Relaxed structures: P-3m1 Ta2C(01-11) on Fm-3m SrS(100)

3 cells of Ta2C(01-11) on 3 of SrS(100), with [11-2-3] along [001]; the film is strained by +4.9% and −0.8% in the plane and −1.4% along its normal. The learned potential PET-MAD placed the film on the substrate, for up to three pairs of terminations. DFT then relaxed up to 6 Å on each side of the interface, with the rest of the substrate held and the rest of the film rigid, and the same atoms of each slab alone.

The interface (15 C, 18 S, 18 Sr and 30 Ta atoms), relaxed in r2SCAN+rVV10:
81
Lattice="4.2603 4.2603 0 -8.5205 4.2603 0 0 0 40.32" pbc="T T F"
S 0.004 0.003 6.514
S -4.257 4.264 6.514
S 0.004 4.264 6.514
Sr -2.126 2.133 6.559
Sr -6.387 6.393 6.559
Sr -2.126 6.393 6.559
Sr 0.005 0.004 9.501
S -2.127 2.134 9.517
S 2.133 2.134 9.517
Sr -4.255 4.264 9.501
Sr 0.005 4.264 9.501
S -2.127 6.395 9.517
S 0 0 12.523
Sr -2.13 2.13 12.523
Sr 2.13 2.13 12.523
S -4.26 4.26 12.523
S 0 4.26 12.523
Sr -2.13 6.39 12.523
Sr 0 0 15.536
S -2.13 2.13 15.536
S 2.13 2.13 15.536
Sr -4.26 4.26 15.536
Sr 0 4.26 15.536
S -2.13 6.39 15.536
Sr -6.386 6.386 18.448
S -4.28 4.294 18.486
Sr -2.105 6.382 18.534
Sr -2.123 2.121 18.564
S 0.047 4.215 18.557
S -4.257 8.512 18.587
S -2.099 6.452 21.411
S -2.144 2.119 21.469
Sr -4.161 4.174 21.46
Sr -0.069 4.362 21.628
Sr -4.167 8.443 21.666
S -6.175 6.272 22.636
Ta -2.993 2.469 24.328
Ta 2.597 3.938 24.446
C -2.432 4.584 24.356
C -3.817 7.508 24.382
C -0.974 1.775 24.458
Ta -4.433 5.394 24.458
Ta -1.796 6.668 24.546
Ta 1.013 1.048 24.699
Ta -0.399 3.88 24.764
Ta -3.965 7.348 26.648
Ta -1.159 1.681 26.701
Ta -2.572 4.516 26.661
C 0.919 0.965 26.808
C -0.5 3.802 26.84
C -1.905 6.646 26.761
Ta 1.604 3.09 26.976
Ta -5.512 4.496 26.96
Ta 0.162 5.941 26.964
Ta 0.744 0.871 28.978
Ta -0.676 3.711 28.978
Ta -2.096 6.552 28.978
C 1.393 2.99 29.138
C -5.708 4.41 29.138
C -0.027 5.83 29.138
Ta -3.638 3.692 29.298
Ta 2.042 5.112 29.298
Ta -5.058 6.532 29.298
Ta 1.197 2.923 31.316
Ta -5.904 4.343 31.316
Ta -0.223 5.763 31.316
C -3.822 3.608 31.475
C 1.858 5.028 31.475
C -5.242 6.448 31.475
Ta -1.751 2.877 31.557
Ta 3.93 4.297 31.557
Ta -3.171 5.717 31.557
Ta -3.887 3.564 33.576
Ta 1.794 4.984 33.576
Ta -5.307 6.404 33.576
Ta 0.162 2.009 33.794
Ta -1.258 4.849 33.794
Ta -2.679 7.689 33.794
C -1.849 2.786 33.87
C 3.831 4.206 33.87
C -3.269 5.627 33.87

The strained slab of P-3m1 Ta2C(01-11) alone (15 C and 30 Ta atoms), relaxed in r2SCAN+rVV10:
45
Lattice="4.2603 4.2603 0 -8.5205 4.2603 0 0 0 23.04" pbc="T T F"
C -0.963 1.819 6.732
C -2.384 4.66 6.732
C -3.804 7.5 6.732
Ta -2.989 2.569 6.839
Ta 2.691 3.989 6.839
Ta -4.409 5.41 6.839
Ta 1.052 1.053 7.061
Ta -0.368 3.893 7.061
Ta -1.788 6.733 7.061
Ta -1.113 1.697 9.053
Ta -2.533 4.537 9.053
Ta -3.953 7.378 9.053
C 0.958 0.991 9.189
C -0.462 3.831 9.189
C -1.882 6.671 9.189
Ta 1.622 3.111 9.36
Ta -5.478 4.531 9.36
Ta 0.202 5.952 9.36
Ta 0.774 0.896 11.361
Ta -0.646 3.736 11.361
Ta -2.066 6.576 11.361
C 1.423 3.014 11.522
C -5.678 4.434 11.522
C 0.003 5.855 11.522
Ta -3.608 3.716 11.682
Ta 2.072 5.136 11.682
Ta -5.028 6.557 11.682
Ta 1.227 2.948 13.699
Ta -5.874 4.368 13.699
Ta -0.194 5.788 13.699
Ta -1.721 2.901 13.941
C -3.792 3.633 13.859
Ta 3.959 4.322 13.941
C 1.888 5.053 13.859
Ta -3.141 5.742 13.941
C -5.212 6.473 13.859
Ta -3.857 3.589 15.96
Ta 1.823 5.009 15.96
Ta -5.277 6.429 15.96
Ta 0.191 2.033 16.177
Ta -1.229 4.874 16.177
Ta -2.649 7.714 16.177
C -1.82 2.811 16.254
C 3.861 4.231 16.254
C -3.24 5.651 16.254
